Relaxed point defects in AgCu2SbSe4 (I-42m)

Each is one defect in a periodic cell, named by the atoms that it adds and removes. Nearby atoms may have rearranged, and its site needn't be the most stable one. Unless it was free, the lattice is the bulk crystal's, which may come from another functional.

One interstitial Al atom (Ag6AlCu12Sb6Se24, charge +3), loosely relaxed in r2SCAN:
49
Lattice="2.9261 -8.7782 -5.6442 2.9261 8.7782 -5.6442 8.7782 -2.9261 5.6442" pbc="T T T"
Cu 5.88 2.89 -8.411
Cu 6.004 -2.819 -8.315
Se 10.218 -1.442 -7.304
Se 7.309 1.377 -7.249
Se 4.431 4.376 -7.25
Se 7.381 -4.338 -7.125
Se 4.405 -1.51 -7.118
Sb 11.709 -0.091 -5.675
Ag 8.8 2.832 -5.673
Sb 5.871 -5.778 -5.624
Sb 5.868 0.013 -5.63
Ag 3.151 2.881 -5.587
Sb 5.815 5.811 -5.621
Ag 8.923 -2.841 -5.528
Se 7.24 -7.29 -4.057
Se 13.204 -1.438 -4.051
Se 10.331 1.402 -4.088
Se 7.327 4.363 -4.103
Se 4.355 7.299 -4.14
Se 4.412 -4.433 -4.032
Se 7.273 -1.395 -4.027
Se 4.442 1.373 -3.953
Se 10.138 -4.343 -3.785
Cu 11.985 -3.118 -2.993
Cu 5.65 3.12 -2.993
Cu 5.804 -8.815 -2.922
Cu 5.82 -2.906 -2.879
Cu 8.756 0.079 -2.888
Cu 8.641 -5.915 -2.698
Cu 2.959 0.015 -2.649
Cu 8.63 5.704 -2.64
Se 10.411 4.424 -1.823
Se 7.213 -4.379 -1.655
Se 10.191 -7.361 -1.587
Se 4.358 -1.561 -1.551
Se 1.535 1.589 -1.595
Se 10.094 -1.406 -1.389
Se 7.49 1.564 -1.386
Ag 11.629 -5.931 0.03
Sb 8.783 -3.212 0.023
Ag 5.704 0.036 -0.035
Al 8.821 0.115 0.029
Sb 8.774 3.464 0.008
Se 7.513 -1.402 1.446
Se 10.161 1.646 1.405
Se 10.358 -4.35 1.701
Cu 8.908 -5.92 2.7
Cu 8.874 0.133 2.841
Ag 8.738 -2.843 5.525

One interstitial Al atom (Ag6AlCu12Sb6Se24, charge +1), loosely relaxed in r2SCAN:
49
Lattice="2.9261 -8.7782 -5.6442 2.9261 8.7782 -5.6442 8.7782 -2.9261 5.6442" pbc="T T T"
Cu 5.797 -2.817 -8.665
Cu 5.888 2.908 -8.309
Cu 8.812 -0.056 -8.2
Se 7.148 -4.378 -7.407
Se 4.43 -1.46 -7.274
Se 4.447 4.444 -7.147
Se 7.364 1.473 -7.043
Se 10.295 -1.426 -6.791
Sb 5.753 -5.918 -5.844
Ag 3.047 -8.68 -5.607
Ag 3.109 -2.864 -5.576
Sb 5.822 0.005 -5.626
Ag 8.403 -3.232 -5.48
Sb 11.78 0.119 -5.165
Se 4.357 -4.522 -4.123
Se 10.276 -4.424 -4.097
Se 4.397 1.427 -4.062
Se 7.294 -7.427 -3.976
Se 7.226 -1.436 -4.022
Se 7.318 4.492 -4.015
Se 4.503 7.384 -4.003
Se 13.25 -1.502 -3.876
Se 10.182 1.508 -3.777
Cu 2.843 -0.056 -2.958
Cu 8.88 -5.943 -2.919
Cu 5.829 -3.057 -2.902
Cu 5.81 3.009 -2.887
Cu 11.723 -3.01 -2.839
Al 8.666 -8.841 -2.729
Cu 8.684 -0.054 -2.716
Cu 8.714 5.869 -2.648
Se 1.369 1.461 -1.803
Se 7.372 -4.496 -1.736
Se 10.23 -1.571 -1.672
Se 4.334 -1.549 -1.724
Se 7.259 1.541 -1.664
Se 10.234 -7.419 -1.518
Se 10.272 4.443 -1.498
Ag 5.771 -0.013 -0.205
Sb 8.728 -3.003 -0.129
Ag 11.687 -0.083 -0.084
Sb 8.751 2.945 -0.086
Sb 2.971 -2.852 0.017
Ag 6.009 -5.753 0.108
Se 10.187 -4.469 1.454
Se 10.223 1.535 1.463
Se 7.149 -1.406 1.643
Cu 8.796 0.072 2.62
Cu 8.839 -5.797 2.93

One interstitial Al atom (Ag6AlCu12Sb6Se24, charge -1), loosely relaxed in r2SCAN:
49
Lattice="2.9261 -8.7782 -5.6442 2.9261 8.7782 -5.6442 8.7782 -2.9261 5.6442" pbc="T T T"
Ag 5.812 -0.12 -11.181
Se 7.377 -1.453 -9.551
Cu 5.76 -2.874 -8.494
Cu 5.751 2.718 -8.358
Cu 8.803 0.098 -8.302
Se 4.434 4.475 -7.371
Se 4.116 -1.579 -7.297
Se 7.194 -4.353 -7.177
Se 10.201 -1.449 -7.122
Se 7.314 1.469 -7.026
Ag 3.249 2.644 -5.911
Sb 5.803 -5.859 -5.599
Ag 8.488 -2.726 -5.629
Sb 5.77 -0.025 -5.558
Sb 5.762 5.883 -5.609
Ag 2.931 -3.056 -5.428
Se 10.318 -4.492 -4.617
Se 10.322 1.335 -4.11
Se 7.266 4.456 -4.089
Se 7.277 -7.251 -4.022
Se 4.36 -4.551 -3.918
Se 13.047 -1.637 -3.921
Se 7.161 -1.418 -3.878
Se 4.447 1.503 -3.93
Al 11.671 -5.825 -3.301
Cu 8.81 -5.639 -3.117
Cu 11.412 -3.111 -2.965
Cu 2.884 0.073 -2.765
Cu 8.66 0.06 -2.79
Cu 5.812 3.111 -2.759
Cu 8.644 5.912 -2.81
Cu 5.747 -3.005 -2.688
Se 10.305 -7.07 -1.768
Se 7.383 -4.37 -1.601
Se 10.161 -1.533 -1.647
Se 10.166 4.466 -1.636
Se 4.303 -1.472 -1.518
Se 1.404 1.44 -1.474
Se 7.218 1.614 -1.536
Sb 9.752 1.968 -1.1
Sb 8.941 -8.864 -0.011
Sb 8.715 -2.873 0.014
Ag 5.863 0.007 0.035
Ag 5.971 -5.798 0.083
Se 10.242 -4.259 1.538
Se 10.301 1.326 1.577
Se 7.292 -1.468 1.669
Cu 8.742 -5.731 2.703
Cu 8.736 -0.039 2.926

One interstitial Al atom (Ag6AlCu12Sb6Se24, atomic moments summing to 0.8 μB), loosely relaxed in r2SCAN:
49
Lattice="2.9261 -8.7782 -5.6442 2.9261 8.7782 -5.6442 8.7782 -2.9261 5.6442" pbc="T T T"
Cu 5.793 -2.814 -8.686
Cu 5.868 2.857 -8.33
Cu 8.793 -0.077 -8.122
Se 4.415 -1.502 -7.254
Se 4.449 4.446 -7.209
Se 7.351 1.466 -7.004
Se 10.395 -1.31 -6.69
Sb 5.792 -5.933 -5.839
Ag 3.043 -8.63 -5.592
Ag 8.443 -3.162 -5.567
Ag 3.072 -2.918 -5.555
Sb 5.803 -0.019 -5.62
Sb 11.91 0.336 -5.089
Se 10.268 -4.401 -4.171
Se 4.36 -4.562 -4.112
Se 4.377 1.411 -4.055
Se 7.194 -1.481 -4.024
Se 7.317 4.516 -3.986
Se 4.504 7.412 -3.992
Se 7.277 -7.452 -3.906
Se 13.196 -1.543 -3.86
Se 10.066 1.497 -3.713
Cu 8.903 -5.937 -2.978
Cu 5.817 -3.093 -2.881
Cu 2.823 -0.071 -2.934
Cu 5.802 2.995 -2.891
Cu 11.701 -3.069 -2.825
Cu 11.711 2.968 -2.753
Al 8.753 -8.791 -2.654
Cu 8.617 -0.113 -2.688
Cu 8.696 5.906 -2.58
Se 1.371 1.476 -1.802
Se 4.211 4.407 -1.778
Se 10.418 -7.327 -1.726
Se 7.396 -4.521 -1.745
Se 4.32 -1.569 -1.7
Se 10.222 -1.593 -1.686
Se 7.205 1.512 -1.629
Se 10.28 4.468 -1.49
Ag 5.697 -0.005 -0.156
Sb 8.708 -2.998 -0.135
Ag 11.752 -0.112 -0.144
Sb 8.755 2.938 -0.118
Sb 2.938 -2.868 0.039
Ag 6.011 -5.733 0.116
Se 10.165 -4.468 1.447
Se 10.287 1.527 1.374
Se 7.132 -1.421 1.643
Cu 8.852 0.036 2.484

One interstitial Al atom (Ag6AlCu12Sb6Se24, charge +2, atomic moments summing to 0.8 μB), loosely relaxed in r2SCAN:
49
Lattice="2.9261 -8.7782 -5.6442 2.9261 8.7782 -5.6442 8.7782 -2.9261 5.6442" pbc="T T T"
Cu 5.884 2.889 -8.432
Cu 6.017 -2.827 -8.319
Se 10.206 -1.435 -7.313
Se 4.427 4.373 -7.274
Se 7.303 1.377 -7.25
Se 7.395 -4.346 -7.13
Se 4.421 -1.505 -7.138
Sb 11.69 -0.094 -5.667
Sb 5.891 -5.794 -5.634
Sb 5.865 0.01 -5.629
Ag 8.79 2.796 -5.643
Ag 3.132 2.914 -5.579
Sb 5.802 5.798 -5.627
Ag 8.928 -2.842 -5.531
Se 7.249 -7.291 -4.05
Se 13.205 -1.447 -4.057
Se 10.341 1.405 -4.062
Se 7.314 4.366 -4.104
Se 4.351 7.3 -4.15
Se 4.43 -4.439 -4.033
Se 7.281 -1.396 -4.027
Se 4.434 1.368 -3.969
Se 10.086 -4.292 -3.718
Cu 11.975 -3.106 -2.985
Cu 5.648 3.104 -3.005
Cu 5.795 -8.812 -2.926
Cu 5.829 -2.901 -2.868
Cu 8.764 0.071 -2.876
Cu 8.623 -5.897 -2.667
Cu 8.607 5.724 -2.666
Cu 2.962 0.01 -2.64
Se 10.424 4.468 -1.92
Se 10.167 -7.366 -1.585
Se 7.174 -4.382 -1.604
Se 1.535 1.573 -1.582
Se 4.358 -1.565 -1.54
Se 10.089 -1.421 -1.374
Se 7.507 1.566 -1.375
Ag 11.661 -5.96 -0.004
Sb 8.784 -3.23 0.035
Ag 5.718 0.048 -0.044
Al 8.829 0.123 0.037
Sb 8.804 3.532 0.03
Se 7.521 -1.403 1.446
Se 10.16 1.614 1.445
Se 10.413 -4.353 1.648
Cu 8.928 -5.898 2.667
Cu 8.856 0.113 2.869
Ag 8.711 -2.868 5.501
